Relaxed structures from a DFT study of a regular Zn-O bond near the interface of amorphous Al2O3 on amorphous InGa3Zn2O8

They can include metastable forms and reference structures, such as a clean host or a free molecule. Learned potentials proposed many of the starting structures, and made any amorphous part.

A reaction's end (Al52Ga30H2In10O158Zn20), relaxed in HSE06:
272
Lattice="11 0 0 0 11 0 0 0 25.3497" pbc="T T T"
Ga 8.359 3.932 0.211
O 7.856 9.369 0.203
O 0.267 9.907 0.269
In 2.512 3.903 0.416
O 5.58 7.199 0.645
Zn 7.531 0.312 0.692
Zn 3.579 0.671 0.675
Ga 5.526 5.247 0.944
Ga 9.575 9.089 0.906
Ga 3.449 7.349 0.973
O 3.673 5.476 1.104
O 8.957 5.491 1.095
O 5.784 3.191 1.195
In 10.985 6.197 1.225
O 1.516 7.726 1.158
O 8.984 2.846 1.57
O 0.338 0.989 1.739
O 2.968 2.295 1.66
Zn 10.927 2.873 1.654
O 3.288 10.091 1.722
Zn 1.435 9.706 1.879
O 8.973 10.546 2.116
O 6.269 0.35 2.181
O 0.764 4.473 2.3
O 9.863 7.8 2.293
Ga 6.033 2.095 2.608
Zn 8.289 6.399 2.717
O 5.973 5.527 2.77
O 3.937 7.804 2.752
Ga 10.272 0.38 3.134
O 7.241 7.991 3.057
Zn 8.701 3.626 3.265
Ga 2.823 2.01 3.444
Ga 5.613 7.294 3.359
Ga 3.859 9.848 3.437
In 7.283 9.997 3.442
O 0.372 9.842 3.574
O 4.642 2.541 3.843
O 0.932 6.728 3.827
O 7.273 2.439 3.924
Zn 4.766 4.585 3.904
Ga 10.702 8.083 3.924
Ga 1.254 4.814 4.043
O 2.889 0.341 4.107
O 8.675 5.222 4.237
O 9.984 1.849 4.261
Zn 2.776 7.131 4.283
O 5.429 9.694 4.364
O 1.753 2.949 4.55
O 3.083 5.213 4.632
O 8.63 10.665 4.904
O 2.971 8.898 5.004
Zn 1.621 10.326 5.092
Ga 8.285 1.499 5.2
O 5.159 7.174 5.175
Ga 5.451 2.433 5.552
O 5.862 4.244 5.606
O 10.015 8.026 5.586
O 0.497 4.706 5.767
Zn 10.671 2.928 5.859
Ga 4.622 8.809 5.968
O 6.611 1.117 6.068
In 7.764 4.952 6.119
O 8.727 2.841 6.475
In 2.418 3.88 6.487
Zn 4.758 5.852 6.479
Zn 10.739 6.348 6.559
O 4.024 2.439 6.727
In 9.082 9.539 6.659
O 0.629 10.327 6.68
O 4.538 10.398 6.976
O 7.075 9.143 7.197
O 9.14 5.72 7.332
O 0.97 2.52 7.423
O 1.321 7.118 7.38
Ga 6.305 10.798 7.365
Zn 1.53 0.647 7.724
O 3.515 5.111 7.738
O 6.292 5.941 7.67
O 4.249 7.995 7.79
Ga 0.855 8.793 7.763
O 8.851 0.248 7.996
Ga 4.44 1.917 8.432
O 10.1 8.889 8.439
In 8.078 2.188 8.477
O 6.129 1.166 8.665
Zn 2.774 6.705 8.687
Ga 3.884 9.732 8.658
In 6.223 7.782 8.774
O 3.168 0.703 8.854
O 2.074 9.435 8.939
Ga 5.549 4.802 9.022
O 7.2 3.959 9.105
Zn 8.851 5.113 9.113
Ga 0.413 2.726 9.209
O 0.324 0.832 9.55
O 9.694 3.179 9.516
O 4.506 3.303 9.629
O 5.523 9.677 9.603
Ga 9.672 10.854 9.658
O 1.624 3.905 9.944
O 10.359 6.189 9.887
O 7.874 7.192 9.898
Ga 9.59 7.84 9.92
O 5.021 6.27 10.039
Zn 1.955 0.023 10.329
Zn 6.338 0.236 10.523
O 8.273 0.928 10.487
O 2.183 6.859 10.684
Ga 3.144 3.349 10.872
O 9.9 9.435 10.891
In 0.669 5.377 11.188
O 3.034 9.807 11.326
O 2.533 1.728 11.541
In 9.164 2.465 11.646
Zn 7.808 6.131 11.65
Ga 4.521 6.39 11.802
Ga 2.252 8.283 11.891
O 5.421 1.032 12.058
O 10.891 3.492 12.108
O 8.062 4.224 12.105
O 3.718 4.645 12.075
H 9.301 6.616 12.198
O 10.523 0.632 12.402
O 6.204 7.002 12.439
Zn 3.788 0.126 12.524
H 8.817 7.739 12.714
Ga 1.157 1.391 12.783
Ga 10.146 9.754 12.768
O 3.589 7.513 12.988
O 0.679 8.434 12.987
O 8.507 8.607 13.094
O 0.669 5.614 13.275
Ga 6.302 1.712 13.49
O 2.123 0.009 13.574
O 8.188 1.856 13.637
Ga 6.681 8.41 13.577
O 6.117 3.534 13.823
Al 0.116 4.026 13.847
Zn 4.274 4.121 13.8
Al 7.844 4.121 13.841
O 6.365 10.174 13.92
O 1.205 2.638 14.067
Al 0.696 7.091 14.198
O 9.495 3.972 14.619
O 9.856 10.24 14.588
O 7.526 5.656 14.791
Al 3.759 7.511 14.841
Ga 9.307 0.972 14.913
O 4.256 5.727 15.008
O 5.832 7.669 15.146
O 5.496 1.4 15.213
O 2.096 6.803 15.203
O 3.451 9.278 15.188
Al 2.104 10.449 15.219
O 10.326 7.296 15.262
O 3.3 3.447 15.476
Al 6.362 10.881 15.501
Al 5.909 5.858 15.662
Al 1.491 2.511 15.83
O 0.82 4.287 15.798
Al 2.523 5.14 15.814
Al 8.784 6.533 15.778
Al 10.037 9.009 15.914
O 10.516 1.922 16.026
O 7.966 0.363 16.098
O 2.308 0.964 16.089
O 0.772 9.59 16.078
Al 4.801 2.758 16.217
O 8.353 8.271 16.152
Al 9.845 3.603 16.422
O 5.834 4.194 16.536
O 5.745 9.779 16.674
Al 6.694 8.255 16.813
O 9.048 5.205 16.948
Al 4.098 9.285 16.864
O 8.13 2.892 17.021
O 4.08 7.567 17.043
O 6.799 6.413 17.198
Al 7.369 4.454 17.396
Al 7.977 1.256 17.63
O 2.603 5.281 17.57
O 4.36 1.996 17.709
O 2.932 10.207 17.667
O 1.613 2.603 17.77
Al 1.199 9.62 17.821
Al 2.744 1.041 17.932
O 10.409 3.516 18.222
Al 2.902 6.925 18.163
O 10.304 9.139 18.175
O 1.488 7.954 18.282
O 6.563 0.625 18.432
Al 1.268 4.344 18.382
O 9.438 0.863 18.529
Al 0 1.831 18.517
O 0.97 0.243 18.581
O 0.217 5.754 18.625
O 6.953 8.533 18.553
Al 9.562 5.082 18.987
Al 7.348 6.834 18.994
Al 10.839 7.46 19.001
O 7.595 4.804 19.115
O 9.092 6.874 19.12
Al 5.18 1.551 19.257
Al 9.562 10.291 19.366
Al 6.436 10.014 19.533
O 4.731 9.356 19.587
O 3.44 0.943 19.692
O 3.548 6.762 19.775
O 1.98 4.258 20.088
O 6.039 6.437 20.127
O 0.561 1.931 20.237
O 6.048 2.897 20.16
O 8.076 10.194 20.251
Al 1.076 0.188 20.477
Al 6.215 4.689 20.553
Al 4.96 7.838 20.585
O 2.159 9.755 20.596
O 5.728 0.448 20.686
O 9.874 4.707 20.7
O 0.261 7.5 20.72
Al 3.841 10.463 20.686
O 10.54 10.351 20.791
Al 3.031 5.496 20.857
Al 1.398 3.036 21.255
O 4.451 4.583 21.404
O 6.347 8.733 21.406
Al 6.654 1.79 21.505
Al 1.799 8.171 21.542
Al 0.138 5.824 21.568
O 1.896 6.272 21.947
O 3.68 8.233 21.853
Al 7.721 9.63 21.892
O 8.329 2.357 21.962
O 7.266 4.877 22.042
Al 8.941 4.207 22.144
O 1.083 0.448 22.273
O 2.769 2.453 22.265
O 0.522 4.004 22.4
O 3.965 10.925 22.499
Al 10.716 10.208 22.597
Al 4.216 3.377 22.674
O 9.185 9.072 22.715
O 7.193 0.141 22.842
O 9.866 6.023 22.796
O 5.698 2.438 22.86
O 0.906 8.863 23.039
Al 2.553 0.832 23.054
O 5.09 6.432 23.341
Al 6.644 5.78 23.438
Al 8.542 1.42 23.474
Al 9.328 7.484 23.54
Al 4.28 7.935 23.459
Al 5.451 10.841 23.498
O 10.021 0.497 23.876
O 9.319 3.723 23.923
O 7.646 7.138 23.994
Al 0.083 3.973 24.066
O 5.49 9.157 24.058
O 4.104 3.489 24.426
O 2.966 8.047 24.618
O 2.139 0.551 24.701
Al 5.75 2.587 24.779
O 6.688 4.612 24.827
Al 1.13 8.411 24.776
O 5.163 0.857 24.905
O 7.566 1.924 24.868
O 0.964 5.159 24.997
O 10.344 7.721 24.971
Al 6.645 8.21 25.027
O 0.564 2.6 25.064
Al 0.434 0.76 25.227
